Relaxed structures: Fm-3m HfN(100) on P63/mmc Sr(10-10)

15 cells of HfN(100) on 5 of Sr(10-10), with [01-3] along [0001]; the film is strained by −0.2% and −0.5% in the plane and +0.3% along its normal. The learned potential PET-MAD placed the film on the substrate, for up to three pairs of terminations. DFT then relaxed up to 6 Å on each side of the interface, with the rest of the substrate held and the rest of the film rigid, and the same atoms of each slab alone.

The interface (90 Hf, 90 N and 40 Sr atoms), relaxed in r2SCAN+rVV10:
220
Lattice="0 7.1022 0 -21.3772 0 0 0 0 40.32" pbc="T T F"
Sr -19.237 5.324 7.118
Sr -14.962 5.324 7.118
Sr -10.686 5.324 7.118
Sr -6.411 5.324 7.118
Sr -2.135 5.324 7.118
Sr -17.1 1.772 8.311
Sr -12.825 1.772 8.311
Sr -8.55 1.772 8.311
Sr -4.274 1.772 8.311
Sr 0.001 1.772 8.311
Sr -21.375 5.329 10.756
Sr -17.1 5.329 10.756
Sr -12.824 5.329 10.756
Sr -8.549 5.329 10.756
Sr -4.273 5.329 10.756
Sr -19.239 1.776 12
Sr -14.964 1.776 12
Sr -10.689 1.776 12
Sr -6.413 1.776 12
Sr -2.138 1.776 12
Sr -19.239 5.327 14.468
Sr -14.964 5.327 14.468
Sr -10.689 5.327 14.468
Sr -6.413 5.327 14.468
Sr -2.138 5.327 14.468
Sr -0.052 1.821 15.445
Sr -12.775 1.732 15.453
Sr -8.53 1.752 15.482
Sr -4.294 1.802 15.483
Sr -17.102 1.786 15.607
Sr -17.104 5.364 18.189
Sr -8.383 5.202 18.345
Sr -4.467 5.506 18.364
Sr -12.507 4.952 18.568
Sr -0.327 5.789 18.57
Sr -10.559 1.158 18.894
Sr -14.501 1.712 18.931
Sr -6.415 1.813 18.939
Sr -19.707 1.937 18.924
Sr -2.269 2.476 18.888
N -6.414 1.822 21.749
N -3.535 0.371 21.83
N -10.705 0.476 21.776
Hf -1.38 1.041 21.846
Hf -8.554 1.126 21.84
N -20.603 1.802 21.803
N -13.602 1.843 21.803
Hf -4.274 2.52 21.838
Hf -11.448 2.606 21.845
N -2.122 3.169 21.777
N -9.293 3.275 21.829
Hf -21.348 3.91 21.815
Hf -14.298 3.986 21.841
Hf -7.134 3.98 21.812
N -12.15 4.716 21.802
N -4.974 4.666 21.833
Hf -2.833 5.341 21.778
Hf -9.995 5.407 21.777
N -0.678 6.032 21.801
N -7.854 6.083 21.836
Hf -19.907 6.763 21.84
Hf -12.858 6.837 21.816
Hf -5.694 6.769 21.816
N -17.817 0.398 21.881
N -16.388 3.248 21.881
N -19.223 4.646 21.868
Hf -17.103 5.374 21.91
N -14.983 6.102 21.867
Hf -15.734 1.093 21.955
Hf -18.471 2.552 21.953
N -8.555 1.127 23.987
N -1.413 1.085 23.998
N -4.273 2.519 23.986
N -11.414 2.561 23.998
N 0.002 3.928 23.987
N -14.249 3.966 24.006
N -7.124 3.956 23.977
N -2.84 5.346 23.964
N -17.103 5.374 24.043
N -9.988 5.402 23.964
N -19.956 6.782 24.005
N -12.83 6.819 23.987
N -5.704 6.792 23.979
Hf -10.699 0.427 24.071
Hf -3.552 0.374 24.096
N -15.682 1.116 24.065
Hf -20.662 1.803 24.098
Hf -13.543 1.843 24.098
Hf -6.414 1.823 24.074
N -18.523 2.53 24.064
Hf -2.129 3.219 24.07
Hf -9.276 3.273 24.096
Hf -19.254 4.66 24.144
Hf -12.119 4.697 24.094
Hf -4.978 4.665 24.096
Hf -14.951 6.088 24.145
Hf -7.851 6.082 24.097
Hf -0.709 6.051 24.094
Hf -17.831 0.389 24.163
Hf -16.375 3.256 24.163
Hf -15.675 1.112 26.317
Hf -8.548 1.117 26.284
Hf -1.431 1.1 26.289
Hf -18.53 2.533 26.317
Hf -11.396 2.545 26.289
Hf -4.28 2.528 26.284
Hf -0.008 3.949 26.294
Hf -14.251 3.96 26.307
Hf -7.13 3.959 26.284
Hf -17.102 5.374 26.318
Hf -9.971 5.38 26.288
Hf -2.856 5.369 26.288
Hf -19.954 6.787 26.307
Hf -12.82 6.799 26.294
Hf -5.697 6.789 26.284
N -17.812 0.404 26.415
N -10.686 0.411 26.377
N -3.563 0.401 26.388
N -20.67 1.816 26.388
N -13.535 1.83 26.388
N -6.414 1.823 26.377
N -16.392 3.242 26.415
N -9.264 3.245 26.388
N -2.141 3.235 26.377
N -19.243 4.659 26.407
N -12.112 4.671 26.384
N -4.991 4.654 26.387
N -14.962 6.089 26.408
N -7.836 6.094 26.388
N -0.716 6.077 26.384
Hf -17.815 0.403 28.595
Hf -10.689 0.403 28.595
Hf -3.563 0.403 28.595
N -15.677 1.113 28.595
N -8.551 1.113 28.595
N -1.426 1.113 28.595
Hf -20.665 1.823 28.595
Hf -13.539 1.823 28.595
Hf -6.414 1.823 28.595
N -18.527 2.534 28.595
N -11.402 2.534 28.595
N -4.276 2.534 28.595
Hf -16.39 3.244 28.595
Hf -9.264 3.244 28.595
Hf -2.138 3.244 28.595
N -14.252 3.954 28.595
N -7.126 3.954 28.595
N -0.001 3.954 28.595
Hf -19.24 4.664 28.595
Hf -12.114 4.664 28.595
Hf -4.989 4.664 28.595
N -17.102 5.375 28.595
N -9.976 5.375 28.595
N -2.851 5.375 28.595
Hf -14.964 6.085 28.595
Hf -7.839 6.085 28.595
Hf -0.713 6.085 28.595
N -19.953 6.795 28.595
N -12.827 6.795 28.595
N -5.701 6.795 28.595
Hf -15.677 1.113 30.849
Hf -8.551 1.113 30.849
Hf -1.425 1.113 30.849
Hf -18.527 2.533 30.849
Hf -11.401 2.533 30.849
Hf -4.276 2.533 30.849
Hf -14.252 3.954 30.849
Hf -7.126 3.954 30.849
Hf 0 3.954 30.849
Hf -17.102 5.374 30.849
Hf -9.976 5.374 30.849
Hf -2.85 5.374 30.849
Hf -19.952 6.795 30.849
Hf -12.826 6.795 30.849
Hf -5.701 6.795 30.849
N -17.813 0.402 30.868
N -10.687 0.402 30.868
N -3.562 0.402 30.868
N -20.663 1.822 30.868
N -13.538 1.822 30.868
N -6.412 1.822 30.868
N -16.388 3.243 30.868
N -9.262 3.243 30.868
N -2.136 3.243 30.868
N -19.238 4.663 30.868
N -12.112 4.663 30.868
N -4.987 4.663 30.868
N -14.963 6.084 30.868
N -7.837 6.084 30.868
N -0.711 6.084 30.868
Hf -17.813 0.403 33.01
Hf -10.687 0.403 33.01
Hf -3.561 0.403 33.01
Hf -20.663 1.823 33.01
Hf -13.537 1.823 33.01
Hf -6.411 1.823 33.01
Hf -16.387 3.244 33.01
Hf -9.262 3.244 33.01
Hf -2.136 3.244 33.01
Hf -19.238 4.664 33.01
Hf -12.112 4.664 33.01
Hf -4.986 4.664 33.01
Hf -14.962 6.085 33.01
Hf -7.837 6.085 33.01
Hf -0.711 6.085 33.01
N -15.675 1.113 33.214
N -8.549 1.113 33.214
N -1.423 1.113 33.214
N -18.525 2.533 33.214
N -11.399 2.533 33.214
N -4.273 2.533 33.214
N -21.375 3.953 33.214
N -14.249 3.953 33.214
N -7.124 3.953 33.214
N -17.1 5.374 33.214
N -9.974 5.374 33.214
N -2.848 5.374 33.214
N -19.95 6.794 33.214
N -12.824 6.794 33.214
N -5.698 6.794 33.214

The strained slab of Fm-3m HfN(100) alone (90 Hf and 90 N atoms), relaxed in r2SCAN+rVV10:
180
Lattice="0 7.1022 0 -21.3772 0 0 0 0 25.6" pbc="T T F"
N -17.816 0.406 7.093
N -10.69 0.406 7.093
N -3.565 0.406 7.093
N -20.666 1.826 7.093
N -13.541 1.826 7.093
N -6.415 1.826 7.093
N -16.391 3.247 7.093
N -9.265 3.247 7.093
N -2.139 3.247 7.093
N -19.241 4.667 7.093
N -12.116 4.667 7.093
N -4.99 4.667 7.093
N -14.966 6.088 7.093
N -7.84 6.088 7.093
N -0.714 6.088 7.093
Hf -15.678 1.116 7.275
Hf -8.553 1.116 7.275
Hf -1.427 1.116 7.275
Hf -18.529 2.537 7.275
Hf -11.403 2.536 7.275
Hf -4.277 2.536 7.275
Hf -14.253 3.957 7.275
Hf -7.128 3.957 7.275
Hf -0.002 3.957 7.275
Hf -17.104 5.377 7.275
Hf -9.978 5.377 7.275
Hf -2.852 5.377 7.275
Hf -19.954 6.798 7.275
Hf -12.828 6.798 7.275
Hf -5.702 6.798 7.275
N -15.678 1.116 9.37
N -8.553 1.116 9.37
N -1.427 1.116 9.37
N -18.529 2.537 9.37
N -11.403 2.537 9.37
N -4.277 2.537 9.37
N -14.253 3.957 9.37
N -7.127 3.957 9.37
N -0.002 3.957 9.37
N -17.103 5.377 9.37
N -9.978 5.377 9.37
N -2.852 5.378 9.37
N -19.954 6.798 9.37
N -12.828 6.798 9.37
N -5.702 6.798 9.37
Hf -17.816 0.406 9.463
Hf -10.69 0.406 9.463
Hf -3.564 0.406 9.463
Hf -20.666 1.826 9.463
Hf -13.54 1.826 9.463
Hf -6.415 1.826 9.463
Hf -16.391 3.247 9.463
Hf -9.265 3.247 9.463
Hf -2.139 3.247 9.463
Hf -19.241 4.667 9.463
Hf -12.115 4.667 9.463
Hf -4.99 4.667 9.463
Hf -14.966 6.088 9.463
Hf -7.84 6.088 9.463
Hf -0.714 6.088 9.463
Hf -15.678 1.116 11.621
Hf -8.552 1.116 11.621
Hf -1.426 1.116 11.621
Hf -18.528 2.537 11.621
Hf -11.402 2.537 11.621
Hf -4.277 2.537 11.621
Hf -14.253 3.957 11.621
Hf -7.127 3.957 11.621
Hf -0.001 3.957 11.621
Hf -17.103 5.378 11.621
Hf -9.977 5.378 11.621
Hf -2.851 5.378 11.621
Hf -19.953 6.798 11.621
Hf -12.827 6.798 11.621
Hf -5.702 6.798 11.621
N -17.816 0.406 11.728
N -10.69 0.406 11.728
N -3.564 0.406 11.728
N -20.666 1.827 11.728
N -13.54 1.827 11.728
N -6.414 1.827 11.728
N -16.39 3.247 11.728
N -9.264 3.247 11.728
N -2.139 3.247 11.728
N -19.241 4.668 11.728
N -12.115 4.667 11.728
N -4.989 4.668 11.728
N -14.965 6.088 11.728
N -7.84 6.088 11.728
N -0.714 6.088 11.728
Hf -17.815 0.406 13.925
Hf -10.69 0.406 13.925
Hf -3.564 0.406 13.925
N -15.678 1.116 13.925
N -8.552 1.116 13.925
N -1.426 1.116 13.925
Hf -20.666 1.827 13.925
Hf -13.54 1.827 13.925
Hf -6.414 1.827 13.925
N -18.528 2.537 13.925
N -11.402 2.537 13.925
N -4.277 2.537 13.925
Hf -16.39 3.247 13.925
Hf -9.264 3.247 13.925
Hf -2.139 3.247 13.925
N -14.252 3.957 13.925
N -7.127 3.957 13.925
N -0.001 3.957 13.925
Hf -19.241 4.668 13.925
Hf -12.115 4.668 13.925
Hf -4.989 4.668 13.925
N -17.103 5.378 13.925
N -9.977 5.378 13.925
N -2.851 5.378 13.925
Hf -14.965 6.088 13.925
Hf -7.839 6.088 13.925
Hf -0.714 6.088 13.925
N -19.953 6.798 13.925
N -12.827 6.798 13.925
N -5.702 6.798 13.925
N -17.814 0.405 16.198
N -10.688 0.405 16.198
N -3.562 0.405 16.198
Hf -15.677 1.116 16.179
Hf -8.552 1.116 16.179
Hf -1.426 1.116 16.179
N -20.664 1.826 16.198
N -13.538 1.826 16.198
N -6.412 1.826 16.198
Hf -18.528 2.536 16.179
Hf -11.402 2.536 16.179
Hf -4.276 2.536 16.179
N -16.389 3.246 16.198
N -9.263 3.246 16.198
N -2.137 3.246 16.198
Hf -14.252 3.957 16.179
Hf -7.126 3.957 16.179
Hf -0.001 3.957 16.179
N -19.239 4.667 16.198
N -12.113 4.667 16.198
N -4.987 4.667 16.198
Hf -17.102 5.377 16.179
Hf -9.977 5.377 16.179
Hf -2.851 5.377 16.179
N -14.963 6.087 16.198
N -7.838 6.087 16.198
N -0.712 6.087 16.198
Hf -19.953 6.798 16.179
Hf -12.827 6.798 16.179
Hf -5.701 6.798 16.179
Hf -17.813 0.406 18.34
Hf -10.687 0.406 18.34
Hf -3.562 0.406 18.34
Hf -20.663 1.827 18.34
Hf -13.538 1.827 18.34
Hf -6.412 1.827 18.34
Hf -16.388 3.247 18.34
Hf -9.262 3.247 18.34
Hf -2.136 3.247 18.34
Hf -19.238 4.668 18.34
Hf -12.113 4.668 18.34
Hf -4.987 4.668 18.34
Hf -14.963 6.088 18.34
Hf -7.837 6.088 18.34
Hf -0.711 6.088 18.34
N -15.675 1.116 18.544
N -8.549 1.116 18.544
N -1.424 1.116 18.544
N -18.525 2.536 18.544
N -11.4 2.536 18.544
N -4.274 2.536 18.544
N -14.25 3.957 18.544
N -7.124 3.957 18.544
N 0.002 3.957 18.544
N -17.1 5.377 18.544
N -9.975 5.377 18.544
N -2.849 5.377 18.544
N -19.951 6.797 18.544
N -12.825 6.797 18.544
N -5.699 6.797 18.544
